Relaxed structures from a DFT study of Cu substituting for Al at the Σ3 (112)[1-10] symmetric tilt grain boundary in CsCl-type NiAl

They can include metastable forms and reference structures, such as a clean host or a free molecule. Learned potentials proposed many of the starting structures, and made any amorphous part.

A periodic cell (Al87CuNi88), relaxed in r2SCAN with the first 24 atoms held:
176
Lattice="8.0999 4.9602 0 -8.0999 4.9602 0 0 0 25.9508" pbc="T T T"
Al -1.013 0.835 0
Ni -5.063 3.319 0
Ni -1.013 3.319 0
Ni 3.037 3.319 0
Al -5.063 5.794 0
Al -1.012 5.795 0
Al 3.037 5.795 0
Ni -1.012 8.279 0
Al -3.038 2.48 1.306
Al 1.012 2.48 1.306
Ni -7.088 4.926 1.26
Ni -3.038 4.926 1.26
Ni 1.012 4.926 1.26
Ni 5.063 4.926 1.26
Al -3.037 7.44 1.306
Al 1.012 7.44 1.306
Al -3.038 2.48 24.645
Al 1.012 2.48 24.645
Al -3.037 7.44 24.645
Al 1.012 7.44 24.645
Ni -7.088 4.926 24.691
Ni -3.038 4.926 24.691
Ni 1.012 4.926 24.691
Ni 5.063 4.926 24.691
Ni -1.013 1.651 2.354
Al -5.063 4.139 2.385
Al -1.013 4.14 2.386
Al 3.038 4.139 2.385
Ni -5.063 6.608 2.355
Ni -1.013 6.61 2.356
Ni 3.037 6.608 2.355
Al -1.013 9.101 2.387
Al 1.011 0.832 3.564
Ni -3.037 3.331 3.582
Ni 1.012 3.331 3.582
Ni 5.063 3.33 3.584
Al -3.038 5.793 3.563
Al 1.012 5.793 3.563
Al 5.063 5.793 3.564
Ni 1.012 8.29 3.584
Al -1.013 2.493 4.73
Al 3.036 2.492 4.728
Ni -5.063 4.976 4.736
Ni -1.013 4.979 4.739
Ni 3.037 4.976 4.737
Ni 7.087 4.977 4.742
Al -1.013 7.455 4.732
Al 3.038 7.452 4.728
Ni 1.011 1.677 5.888
Al -3.037 4.151 5.915
Al 1.011 4.151 5.915
Al 5.062 4.15 5.915
Ni -3.038 6.637 5.885
Ni 1.013 6.637 5.885
Ni 5.063 6.637 5.887
Al 1.012 9.11 5.915
Al -1.012 0.83 7.073
Ni -5.06 3.302 7.093
Ni -1.012 3.304 7.1
Ni 3.035 3.302 7.093
Al -5.065 5.79 7.068
Al -1.012 5.794 7.069
Al 3.04 5.79 7.068
Ni -1.012 8.269 7.108
Al -3.039 7.451 8.247
Al 1.013 7.451 8.247
Al -3.038 2.49 8.253
Al 1.013 2.49 8.253
Ni -7.095 4.961 8.253
Ni -3.037 4.969 8.252
Ni 1.012 4.97 8.253
Ni 5.071 4.961 8.252
Ni -1.013 1.652 9.397
Al -5.062 4.155 9.414
Al -1.013 4.159 9.42
Al 3.037 4.155 9.415
Ni -5.056 6.615 9.394
Ni -1.013 6.615 9.372
Ni 3.03 6.615 9.394
Al -1.012 9.09 9.47
Al 1.014 0.853 10.59
Ni 5.039 3.344 10.596
Ni -3.039 3.353 10.614
Ni 1.014 3.352 10.614
Al -3.009 5.838 10.613
Al 0.983 5.838 10.613
Al 5.06 5.813 10.59
Ni 1.036 8.304 10.596
Al -1.013 2.534 11.665
Al 3.03 2.508 11.668
Ni -5.06 5.02 11.711
Ni -1.012 5.023 11.73
Ni 3.034 5.02 11.711
Ni 7.087 5.088 11.734
Cu -1.013 7.498 11.716
Al 3.043 7.468 11.668
Al 5.081 4.11 12.944
Al 0.992 9.069 12.944
Ni 1.007 1.64 12.971
Al -3.038 4.125 12.974
Al 1.012 4.124 12.974
Ni -3.101 6.584 12.988
Ni 1.07 6.584 12.987
Ni 5.063 6.6 12.972
Ni -5.07 4.973 14.225
Ni -1.014 4.954 14.237
Ni 3.043 4.973 14.224
Ni 7.086 4.96 14.223
Al -1.014 7.397 14.158
Al -1.014 2.446 14.277
Al 3.031 2.462 14.279
Al 3.041 7.422 14.278
Al 1.009 0.803 15.35
Ni -3.037 3.295 15.327
Ni 1.01 3.295 15.327
Ni 5.079 3.293 15.301
Al -3.04 5.767 15.349
Al 1.013 5.767 15.349
Al 5.064 5.763 15.349
Ni 0.994 8.253 15.302
Al -5.07 4.112 16.524
Al -1.013 4.115 16.532
Al 3.044 4.112 16.524
Ni -1.013 6.59 16.516
Al -1.013 9.067 16.514
Ni -1.014 1.613 16.556
Ni -5.069 6.576 16.555
Ni 3.041 6.575 16.554
Al -3.038 2.455 17.697
Al 1.011 2.455 17.697
Ni -7.094 4.926 17.698
Ni -3.042 4.93 17.696
Ni 1.016 4.93 17.696
Ni 5.068 4.926 17.698
Al -3.036 7.415 17.684
Al 1.01 7.414 17.684
Ni -5.067 3.273 18.85
Ni 3.042 3.273 18.849
Ni -1.013 8.238 18.843
Al -1.013 0.805 18.882
Ni -1.013 3.28 18.853
Al -5.065 5.761 18.879
Al -1.013 5.768 18.865
Al 3.039 5.761 18.879
Al -3.04 4.129 20.032
Al 1.013 4.129 20.032
Al 5.064 4.128 20.033
Al 1.01 9.088 20.033
Ni 1.012 1.657 20.066
Ni -3.036 6.617 20.056
Ni 1.01 6.617 20.056
Ni 5.061 6.617 20.066
Al -1.013 2.478 21.221
Al 3.039 2.475 21.22
Ni -5.065 4.96 21.21
Ni -1.014 4.963 21.203
Ni 3.038 4.959 21.21
Ni 7.086 4.963 21.213
Al -1.013 7.437 21.217
Al 3.035 7.436 21.22
Al 1.012 0.822 22.388
Ni -3.039 3.32 22.366
Ni 1.014 3.32 22.366
Ni 5.063 3.319 22.366
Al -3.037 5.782 22.385
Al 1.011 5.782 22.385
Al 5.062 5.782 22.388
Ni 1.011 8.279 22.366
Ni -1.013 1.644 23.596
Al -5.063 4.134 23.564
Al -1.013 4.135 23.562
Al 3.037 4.134 23.565
Ni -5.062 6.604 23.596
Ni -1.013 6.604 23.594
Ni 3.036 6.604 23.595
Al -1.013 9.094 23.565

A periodic cell (Al87CuNi88), relaxed in r2SCAN with the first 24 atoms held:
176
Lattice="8.0999 4.9602 0 -8.0999 4.9602 0 0 0 25.9508" pbc="T T T"
Al -1.013 0.835 0
Ni -5.063 3.319 0
Ni -1.013 3.319 0
Ni 3.037 3.319 0
Al -5.063 5.794 0
Al -1.012 5.795 0
Al 3.037 5.795 0
Ni -1.012 8.279 0
Al -3.038 2.48 1.306
Al 1.012 2.48 1.306
Ni -7.088 4.926 1.26
Ni -3.038 4.926 1.26
Ni 1.012 4.926 1.26
Ni 5.063 4.926 1.26
Al -3.037 7.44 1.306
Al 1.012 7.44 1.306
Al -3.038 2.48 24.645
Al 1.012 2.48 24.645
Al -3.037 7.44 24.645
Al 1.012 7.44 24.645
Ni -7.088 4.926 24.691
Ni -3.038 4.926 24.691
Ni 1.012 4.926 24.691
Ni 5.063 4.926 24.691
Ni -1.013 1.647 2.354
Al -5.063 4.138 2.385
Al -1.013 4.137 2.384
Al 3.037 4.138 2.385
Ni -5.063 6.608 2.355
Ni -1.013 6.608 2.355
Ni 3.037 6.608 2.355
Al -1.013 9.098 2.388
Al 1.011 0.829 3.564
Ni -3.037 3.326 3.581
Ni 1.012 3.326 3.582
Ni 5.063 3.325 3.581
Al -3.037 5.79 3.564
Al 1.012 5.79 3.564
Al 5.063 5.789 3.564
Ni 1.012 8.285 3.581
Al -1.013 2.483 4.729
Al 3.035 2.489 4.729
Ni -5.061 4.975 4.736
Ni -1.013 4.967 4.734
Ni 3.035 4.975 4.736
Ni 7.087 4.971 4.746
Al -1.012 7.447 4.729
Al 3.04 7.449 4.729
Ni 1.007 1.669 5.89
Al -3.039 4.144 5.912
Al 1.014 4.144 5.912
Al 5.06 4.146 5.909
Ni -3.039 6.636 5.891
Ni 1.014 6.636 5.891
Ni 5.068 6.629 5.89
Al 1.014 9.106 5.909
Al -1.012 0.802 7.099
Ni -5.069 3.299 7.096
Ni -1.013 3.288 7.09
Ni 3.044 3.3 7.096
Al -5.062 5.79 7.067
Al -1.013 5.781 7.057
Al 3.037 5.79 7.068
Ni -1.013 8.248 7.068
Al -3.04 2.491 8.247
Al 1.014 2.49 8.247
Ni -7.068 4.971 8.231
Ni -3.036 4.971 8.237
Ni 1.01 4.971 8.237
Ni 5.044 4.97 8.232
Al -3.011 7.47 8.268
Al 0.985 7.471 8.268
Ni -1.013 1.682 9.393
Al -5.056 4.149 9.411
Al -1.013 4.147 9.413
Al 3.03 4.149 9.411
Ni -5.063 6.613 9.392
Ni -1.013 6.573 9.379
Ni 3.036 6.613 9.392
Cu -1.013 9.099 9.425
Al 0.984 0.816 10.572
Ni -3.036 3.32 10.615
Ni 1.01 3.32 10.615
Ni 5.027 3.324 10.628
Al -3.04 5.797 10.587
Al 1.014 5.796 10.587
Al 5.09 5.776 10.572
Ni 1.047 8.285 10.628
Al -1.014 7.505 11.608
Al -1.013 2.515 11.669
Al 3.029 2.492 11.665
Ni -5.07 5.012 11.709
Ni -1.013 5.042 11.719
Ni 3.044 5.012 11.709
Al 3.044 7.453 11.666
Ni 7.087 5.038 11.756
Ni 1.008 1.649 12.965
Al -3.039 4.135 12.969
Al 1.012 4.135 12.969
Al 5.059 4.134 12.973
Ni -3.039 6.612 12.96
Ni 1.008 6.612 12.96
Ni 5.062 6.609 12.965
Al 1.014 9.094 12.973
Ni -5.063 4.991 14.231
Ni -1.014 4.981 14.231
Ni 3.036 4.992 14.231
Ni 7.086 4.982 14.242
Al -1.014 2.469 14.277
Al 3.036 2.477 14.277
Al -1.014 7.429 14.251
Al 3.036 7.437 14.276
Ni -3.038 3.312 15.323
Ni 1.011 3.312 15.323
Ni 5.066 3.309 15.321
Ni 1.007 8.269 15.321
Al 1.013 0.822 15.355
Al -3.037 5.782 15.35
Al 1.01 5.782 15.35
Al 5.06 5.782 15.355
Al -5.065 4.128 16.53
Al -1.013 4.128 16.532
Al 3.038 4.128 16.531
Ni -1.014 6.594 16.546
Al -1.013 9.085 16.533
Ni -1.014 1.629 16.554
Ni -5.063 6.592 16.553
Ni 3.035 6.592 16.553
Al -3.039 2.471 17.697
Al 1.012 2.471 17.697
Ni -7.088 4.946 17.707
Ni -3.038 4.946 17.703
Ni 1.012 4.946 17.703
Ni 5.062 4.946 17.707
Al -3.038 7.431 17.696
Al 1.011 7.431 17.696
Al -1.013 0.816 18.884
Ni -5.064 3.287 18.853
Ni -1.013 3.289 18.854
Ni 3.038 3.287 18.854
Al -5.063 5.776 18.882
Al -1.013 5.777 18.879
Al 3.037 5.776 18.882
Ni -1.013 8.248 18.855
Al -3.039 4.139 20.036
Al 1.012 4.138 20.036
Al 5.062 4.138 20.038
Al 1.012 9.098 20.038
Ni 1.012 1.667 20.066
Ni -3.038 6.627 20.065
Ni 1.011 6.626 20.065
Ni 5.061 6.627 20.066
Al -1.013 2.484 21.223
Al 3.037 2.483 21.223
Ni -5.063 4.968 21.213
Ni -1.013 4.968 21.212
Ni 3.036 4.968 21.214
Ni 7.086 4.968 21.214
Al -1.013 7.444 21.223
Al 3.036 7.444 21.222
Al 1.012 0.826 22.389
Ni -3.038 3.323 22.367
Ni 1.013 3.323 22.367
Ni 5.062 3.323 22.368
Al -3.038 5.786 22.388
Al 1.012 5.786 22.388
Al 5.062 5.786 22.389
Ni 1.013 8.283 22.368
Ni -1.013 1.645 23.596
Al -5.063 4.136 23.566
Al -1.013 4.136 23.565
Al 3.037 4.136 23.566
Ni -5.062 6.606 23.596
Ni -1.013 6.605 23.596
Ni 3.037 6.606 23.596
Al -1.013 9.096 23.566

A periodic cell (Al87CuNi88), relaxed in r2SCAN with the first 24 atoms held:
176
Lattice="8.0999 4.9602 0 -8.0999 4.9602 0 0 0 25.9508" pbc="T T T"
Al -1.013 0.835 0
Ni -5.063 3.319 0
Ni -1.013 3.319 0
Ni 3.037 3.319 0
Al -5.063 5.794 0
Al -1.012 5.795 0
Al 3.037 5.795 0
Ni -1.012 8.279 0
Al -3.038 2.48 1.306
Al 1.012 2.48 1.306
Ni -7.088 4.926 1.26
Ni -3.038 4.926 1.26
Ni 1.012 4.926 1.26
Ni 5.063 4.926 1.26
Al -3.037 7.44 1.306
Al 1.012 7.44 1.306
Al -3.038 2.48 24.645
Al 1.012 2.48 24.645
Al -3.037 7.44 24.645
Al 1.012 7.44 24.645
Ni -7.088 4.926 24.691
Ni -3.038 4.926 24.691
Ni 1.012 4.926 24.691
Ni 5.063 4.926 24.691
Ni -1.014 1.644 2.353
Al -5.063 4.134 2.384
Al -1.013 4.134 2.384
Al 3.038 4.134 2.386
Ni -5.063 6.604 2.354
Ni -1.013 6.604 2.355
Ni 3.038 6.605 2.353
Al -1.013 9.094 2.386
Al 1.011 0.823 3.562
Ni -3.038 3.322 3.582
Ni 1.012 3.32 3.583
Ni 5.062 3.32 3.584
Al -3.038 5.785 3.565
Al 1.014 5.783 3.562
Al 5.062 5.783 3.564
Ni 1.013 8.28 3.583
Al -1.015 2.478 4.729
Al 3.038 2.477 4.728
Ni -5.063 4.961 4.734
Ni -1.013 4.961 4.734
Ni 3.038 4.96 4.74
Ni 7.086 4.96 4.741
Al -1.013 7.437 4.728
Al 3.039 7.438 4.729
Ni 1.009 1.661 5.882
Al -3.038 4.132 5.916
Al 1.013 4.132 5.913
Al 5.062 4.129 5.918
Ni -3.038 6.62 5.897
Ni 1.016 6.621 5.881
Ni 5.062 6.617 5.888
Al 1.012 9.092 5.913
Al -1.013 0.808 7.069
Ni -5.061 3.282 7.102
Ni -1.013 3.283 7.102
Ni 3.042 3.278 7.098
Al -5.065 5.768 7.06
Al -1.01 5.768 7.06
Al 3.038 5.768 7.069
Ni -1.016 8.238 7.098
Ni -7.081 4.939 8.244
Ni -3.038 4.932 8.226
Ni 1.006 4.938 8.245
Al -3.038 2.46 8.251
Al 1.007 2.467 8.251
Ni 5.062 4.927 8.25
Al -3.037 7.4 8.291
Al 1.018 7.427 8.25
Ni -1.014 1.634 9.393
Al -5.039 4.143 9.432
Al -1.037 4.143 9.432
Al 3.033 4.126 9.414
Ni -5.098 6.594 9.368
Ni -0.978 6.594 9.368
Ni 3.038 6.594 9.393
Al -1.008 9.086 9.413
Al 1.008 0.809 10.592
Ni -3.038 3.287 10.624
Ni 1.022 3.295 10.626
Ni 5.062 3.354 10.614
Cu -3.038 5.801 10.597
Al 1.016 5.769 10.592
Al 5.062 5.785 10.594
Ni 1.002 8.255 10.626
Al 3.081 2.431 11.645
Al -1.057 7.391 11.645
Al -1.009 2.46 11.67
Ni -5.084 4.96 11.724
Ni -0.991 4.961 11.724
Ni 3.038 4.97 11.714
Ni 7.086 4.97 11.714
Al 3.032 7.42 11.67
Al -3.038 4.148 12.945
Ni 1.019 1.641 12.969
Al 1.013 4.125 12.971
Al 5.062 4.132 12.974
Ni -3.041 6.609 13.01
Ni 1.001 6.601 12.969
Ni 5.059 6.613 12.977
Al 1.01 9.085 12.971
Ni -5.061 5.015 14.233
Ni -1.017 5.015 14.233
Ni 3.034 5.016 14.23
Ni 7.088 5.016 14.23
Al -1.014 2.502 14.279
Al 3.036 2.502 14.271
Al -1.014 7.462 14.271
Al 3.036 7.462 14.278
Ni -3.039 3.336 15.32
Ni 1.013 3.329 15.328
Ni 5.061 3.332 15.327
Ni 1.009 8.289 15.329
Al 1.012 0.839 15.357
Al -3.039 5.801 15.363
Al 1.01 5.799 15.357
Al 5.061 5.803 15.356
Al -5.063 4.148 16.534
Al -1.014 4.148 16.534
Al 3.037 4.149 16.533
Al -1.014 9.109 16.533
Ni -1.013 1.65 16.554
Ni -5.067 6.614 16.555
Ni -1.011 6.614 16.555
Ni 3.035 6.611 16.554
Al -3.038 2.488 17.697
Al 1.011 2.488 17.7
Ni -7.088 4.964 17.708
Ni -3.038 4.963 17.709
Ni 1.011 4.963 17.708
Ni 5.062 4.964 17.707
Al -3.038 7.448 17.698
Al 1.012 7.448 17.7
Al -1.013 0.831 18.884
Ni -5.063 3.303 18.856
Ni -1.013 3.303 18.856
Ni 3.037 3.303 18.856
Al -5.063 5.791 18.884
Al -1.014 5.791 18.884
Al 3.037 5.79 18.884
Ni -1.013 8.263 18.856
Al -3.038 4.149 20.039
Al 1.012 4.15 20.039
Al 5.062 4.15 20.038
Al 1.012 9.11 20.039
Ni 1.011 1.678 20.067
Ni -3.039 6.637 20.067
Ni 1.011 6.638 20.067
Ni 5.062 6.638 20.066
Al -1.013 2.492 21.224
Al 3.037 2.492 21.224
Ni -5.064 4.977 21.215
Ni -1.014 4.977 21.215
Ni 3.037 4.976 21.214
Ni 7.086 4.976 21.214
Al -1.013 7.452 21.224
Al 3.037 7.452 21.224
Al 1.012 0.831 22.389
Ni -3.038 3.328 22.368
Ni 1.012 3.328 22.368
Ni 5.062 3.328 22.368
Al -3.038 5.791 22.389
Al 1.012 5.791 22.389
Al 5.062 5.791 22.389
Ni 1.013 8.288 22.368
Ni -1.013 1.648 23.596
Al -5.063 4.139 23.566
Al -1.013 4.139 23.566
Al 3.037 4.139 23.566
Ni -5.063 6.608 23.596
Ni -1.013 6.609 23.596
Ni 3.037 6.608 23.596
Al -1.013 9.099 23.566

A periodic cell (Al87CuNi88), relaxed in r2SCAN with the first 24 atoms held:
176
Lattice="8.0999 4.9602 0 -8.0999 4.9602 0 0 0 25.9508" pbc="T T T"
Al -1.013 0.835 0
Ni -5.063 3.319 0
Ni -1.013 3.319 0
Ni 3.037 3.319 0
Al -5.063 5.794 0
Al -1.012 5.795 0
Al 3.037 5.795 0
Ni -1.012 8.279 0
Al -3.038 2.48 1.306
Al 1.012 2.48 1.306
Ni -7.088 4.926 1.26
Ni -3.038 4.926 1.26
Ni 1.012 4.926 1.26
Ni 5.063 4.926 1.26
Al -3.037 7.44 1.306
Al 1.012 7.44 1.306
Al -3.038 2.48 24.645
Al 1.012 2.48 24.645
Al -3.037 7.44 24.645
Al 1.012 7.44 24.645
Ni -7.088 4.926 24.691
Ni -3.038 4.926 24.691
Ni 1.012 4.926 24.691
Ni 5.063 4.926 24.691
Ni -1.013 1.647 2.354
Al -5.063 4.137 2.384
Al -1.013 4.137 2.384
Al 3.037 4.137 2.385
Ni -5.063 6.607 2.353
Ni -1.013 6.607 2.354
Ni 3.037 6.607 2.354
Al -1.012 9.097 2.385
Al 1.012 0.829 3.562
Ni -3.038 3.326 3.58
Ni 1.011 3.326 3.583
Ni 5.062 3.326 3.582
Al -3.038 5.788 3.56
Al 1.012 5.789 3.563
Al 5.062 5.789 3.563
Ni 1.013 8.286 3.583
Al -1.014 2.486 4.728
Al 3.037 2.487 4.726
Ni -5.062 4.971 4.736
Ni -1.014 4.971 4.736
Ni 3.037 4.971 4.737
Ni 7.087 4.971 4.737
Al -1.012 7.447 4.726
Al 3.038 7.446 4.728
Ni 1.012 1.672 5.885
Al -3.038 4.139 5.911
Al 1.01 4.144 5.914
Al 5.062 4.141 5.914
Ni -3.038 6.628 5.88
Ni 1.012 6.632 5.885
Ni 5.062 6.626 5.888
Al 1.014 9.104 5.913
Al -1.012 0.82 7.068
Ni -5.061 3.292 7.096
Ni -1.014 3.292 7.097
Ni 3.034 3.292 7.091
Al -5.062 5.781 7.067
Al -1.013 5.781 7.067
Al 3.037 5.78 7.068
Ni -1.009 8.252 7.091
Ni -3.038 4.943 8.242
Ni -7.083 4.957 8.246
Ni 1.009 4.957 8.247
Al -3.038 7.43 8.237
Al -3.038 2.469 8.253
Al 1.011 2.48 8.253
Ni 5.062 4.947 8.255
Al 1.014 7.44 8.253
Ni -1.017 1.643 9.396
Al -5.065 4.138 9.419
Al -1.011 4.138 9.419
Al 3.031 4.143 9.415
Ni -5.063 6.606 9.399
Ni -1.013 6.606 9.4
Ni 3.042 6.603 9.396
Al -1.006 9.103 9.415
Ni 5.062 3.308 10.544
Al 1.015 0.837 10.597
Ni -3.038 3.308 10.61
Ni 1.02 3.322 10.629
Al -3.038 5.783 10.586
Al 1.009 5.797 10.598
Al 5.062 5.758 10.636
Ni 1.004 8.282 10.629
Al -1.013 2.487 11.671
Al 3.079 2.514 11.681
Ni -5.062 5.009 11.716
Ni -1.015 5.01 11.716
Ni 3.01 5.009 11.721
Ni 7.114 5.01 11.721
Al 3.036 7.447 11.671
Al -1.056 7.475 11.682
Ni 1.028 1.656 12.973
Al -3.039 4.108 12.974
Al 1.001 4.136 12.974
Cu 5.062 4.061 12.975
Ni -3.041 6.537 12.974
Ni 0.991 6.617 12.973
Ni 5.059 6.602 12.973
Al 1.021 9.096 12.974
Ni -5.062 5.003 14.232
Ni -1.016 5.003 14.232
Ni 3.009 5.002 14.227
Ni 7.113 5.003 14.227
Al -1.014 2.481 14.278
Al 3.077 2.508 14.269
Al 3.036 7.441 14.278
Al -1.056 7.468 14.269
Ni -3.039 3.304 15.338
Ni 1.018 3.319 15.319
Al 5.061 5.754 15.312
Ni 1.004 8.279 15.319
Al 1.014 0.833 15.351
Ni 5.061 3.304 15.404
Al -3.039 5.779 15.363
Al 1.008 5.793 15.351
Al -5.065 4.134 16.53
Al -1.012 4.134 16.53
Al 3.03 4.139 16.534
Al -1.007 9.1 16.534
Ni -1.018 1.639 16.553
Ni -5.064 6.602 16.551
Ni -1.014 6.602 16.551
Ni 3.041 6.599 16.553
Al -3.038 2.466 17.696
Al 1.01 2.477 17.696
Ni -3.038 4.94 17.708
Ni 5.062 4.944 17.695
Ni -7.084 4.955 17.703
Ni 1.008 4.955 17.703
Al -3.038 7.427 17.712
Al 1.013 7.437 17.696
Al -1.013 0.817 18.881
Ni -5.061 3.289 18.853
Ni -1.015 3.289 18.853
Ni 3.034 3.29 18.859
Al -5.062 5.778 18.883
Al -1.014 5.779 18.883
Al 3.036 5.778 18.881
Ni -1.01 8.25 18.859
Al -3.038 4.137 20.039
Al 1.01 4.141 20.037
Al 5.062 4.139 20.036
Al 1.014 9.101 20.036
Ni 1.012 1.669 20.064
Ni -3.038 6.625 20.07
Ni 1.012 6.629 20.064
Ni 5.061 6.623 20.061
Al -1.014 2.484 21.222
Al 3.036 2.485 21.224
Ni -5.062 4.969 21.214
Ni -1.014 4.969 21.214
Ni 3.037 4.969 21.212
Ni 7.086 4.969 21.212
Al -1.012 7.444 21.224
Al 3.038 7.444 21.222
Al 1.012 0.827 22.388
Ni -3.038 3.324 22.37
Ni 1.011 3.325 22.367
Ni 5.062 3.324 22.368
Al -3.038 5.787 22.39
Al 1.012 5.787 22.388
Al 5.062 5.787 22.388
Ni 1.013 8.285 22.367
Ni -1.013 1.646 23.596
Al -5.063 4.137 23.566
Al -1.013 4.136 23.566
Al 3.037 4.137 23.566
Ni -5.063 6.606 23.597
Ni -1.012 6.606 23.597
Ni 3.038 6.606 23.596
Al -1.013 9.097 23.565

A slab (Al87CuNi88), relaxed in r2SCAN with the first 24 atoms held:
176
Lattice="8.0999 4.9602 0 -8.0999 4.9602 0 0 0 37.57" pbc="T T F"
Al -3.037 2.486 18.064
Al 1.013 2.486 18.064
Ni -7.087 4.933 18.107
Ni -3.037 4.933 18.107
Ni 1.013 4.933 18.107
Ni 5.063 4.933 18.107
Al -3.037 7.446 18.064
Al 1.013 7.446 18.064
Al -1.012 0.849 19.371
Ni -5.062 3.335 19.375
Ni -1.012 3.335 19.375
Ni 3.038 3.335 19.375
Al -5.062 5.809 19.371
Al -1.012 5.809 19.371
Al 3.038 5.809 19.371
Ni -1.012 8.295 19.375
Ni -7.087 4.955 20.629
Ni -3.037 4.955 20.629
Ni 1.013 4.955 20.629
Ni 5.063 4.955 20.629
Al -3.037 2.508 20.678
Al 1.013 2.507 20.678
Al -3.037 7.468 20.678
Al 1.013 7.468 20.678
Al -3.039 4.103 6.503
Al 1.011 4.103 6.503
Al 5.061 4.103 6.503
Al 1.011 9.063 6.503
Ni 1.011 1.574 6.651
Ni -3.039 6.534 6.651
Ni 1.011 6.534 6.651
Ni 5.061 6.534 6.651
Al -1.013 2.48 7.501
Al 3.037 2.48 7.501
Al -1.013 7.44 7.501
Al 3.036 7.44 7.501
Ni -5.064 4.982 7.604
Ni -1.014 4.981 7.604
Ni 3.036 4.981 7.604
Ni 7.086 4.981 7.604
Al 1.012 0.807 8.839
Ni -3.038 3.287 8.805
Ni 1.012 3.287 8.805
Ni 5.062 3.287 8.805
Al -3.038 5.767 8.839
Al 1.012 5.767 8.839
Al 5.062 5.767 8.839
Ni 1.012 8.247 8.805
Ni -1.012 1.682 9.946
Al -5.063 4.146 9.935
Al -1.013 4.146 9.935
Al 3.037 4.146 9.935
Ni -5.062 6.642 9.946
Ni -1.013 6.643 9.946
Ni 3.037 6.643 9.946
Al -1.013 9.106 9.935
Al -3.038 2.472 11.135
Al 1.013 2.472 11.135
Ni -7.087 4.943 11.144
Ni -3.037 4.943 11.144
Ni 1.013 4.943 11.144
Ni 5.063 4.943 11.144
Al -3.037 7.432 11.135
Al 1.012 7.432 11.135
Al -1.012 0.829 12.292
Ni -5.062 3.303 12.279
Ni -1.012 3.303 12.279
Ni 3.038 3.303 12.279
Al -5.062 5.789 12.292
Al -1.012 5.789 12.292
Al 3.038 5.789 12.292
Ni -1.012 8.263 12.279
Ni 1.013 1.665 13.481
Al -3.037 4.14 13.465
Al 1.013 4.14 13.465
Al 5.063 4.14 13.465
Ni -3.037 6.625 13.48
Ni 1.013 6.625 13.48
Ni 5.063 6.625 13.481
Al 1.013 9.1 13.465
Al -1.012 2.484 14.644
Al 3.038 2.484 14.644
Ni -5.062 4.968 14.628
Ni -1.012 4.968 14.627
Ni 3.038 4.968 14.628
Ni 7.088 4.968 14.628
Al -1.012 7.444 14.644
Al 3.038 7.444 14.644
Al 1.013 0.83 15.806
Ni -3.037 3.326 15.789
Ni 1.014 3.326 15.789
Ni 5.063 3.326 15.788
Al -3.037 5.79 15.806
Al 1.013 5.79 15.806
Al 5.063 5.79 15.806
Ni 1.014 8.287 15.788
Ni -1.012 1.651 17.018
Al -5.062 4.141 16.985
Al -1.012 4.141 16.985
Al 3.038 4.141 16.985
Ni -5.062 6.611 17.018
Ni -1.012 6.611 17.018
Ni 3.038 6.611 17.018
Al -1.012 9.101 16.985
Ni -1.012 1.665 21.724
Ni -5.062 6.631 21.725
Ni -1.012 6.627 21.716
Ni 3.038 6.631 21.725
Al -5.061 4.162 21.759
Al -1.012 4.157 21.755
Al 3.037 4.162 21.759
Al -1.012 9.119 21.756
Al 1.014 0.85 22.935
Al -3.036 5.81 22.933
Al 1.013 5.809 22.933
Al 5.062 5.81 22.935
Ni -3.035 3.345 22.959
Ni 1.012 3.345 22.959
Ni 5.061 3.346 22.954
Ni 1.016 8.306 22.954
Al -1.012 2.495 24.092
Al 3.036 2.507 24.095
Ni -5.057 4.995 24.11
Ni -1.012 4.977 24.099
Ni 3.033 4.996 24.11
Ni 7.088 4.985 24.107
Al -1.012 7.454 24.071
Al 3.04 7.467 24.094
Ni 1.007 1.689 25.279
Al -3.036 4.169 25.291
Al 1.012 4.169 25.29
Al 5.059 4.174 25.284
Ni 5.068 6.65 25.279
Ni -3.034 6.654 25.275
Ni 1.01 6.653 25.275
Al 1.017 9.134 25.284
Ni -5.069 3.327 26.437
Ni -1.012 3.289 26.429
Ni 3.045 3.327 26.438
Al -5.057 5.823 26.434
Al -1.013 5.794 26.421
Al 3.032 5.823 26.434
Ni -1.012 8.243 26.354
Al -1.013 0.811 26.465
Al -3.041 2.537 27.634
Al 1.015 2.536 27.634
Ni -7.055 5.048 27.621
Ni -3.033 5.043 27.629
Ni 1.008 5.042 27.628
Ni 5.03 5.048 27.622
Al -2.999 7.523 27.644
Al 0.973 7.522 27.644
Cu -1.013 9.071 28.645
Al -1.013 4.136 28.721
Al -5.055 4.165 28.73
Al 3.029 4.166 28.73
Ni -1.014 1.669 28.767
Ni -1.013 6.582 28.754
Ni -5.049 6.651 28.754
Ni 3.022 6.651 28.754
Al 1.022 0.874 30.041
Ni -3.04 3.377 29.969
Ni 1.013 3.376 29.968
Ni 5.049 3.388 29.965
Al 5.051 5.834 30.041
Ni 1.022 8.348 29.963
Al -3.039 5.838 30.065
Al 1.013 5.838 30.064
Ni 7.086 4.963 30.845
Ni -5.059 4.941 30.918
Ni -1.013 4.921 30.901
Ni 3.032 4.941 30.918
Al -1.014 7.5 30.986
Al -1.014 2.486 31.063
Al 3.048 2.508 31.06
Al 3.023 7.469 31.059
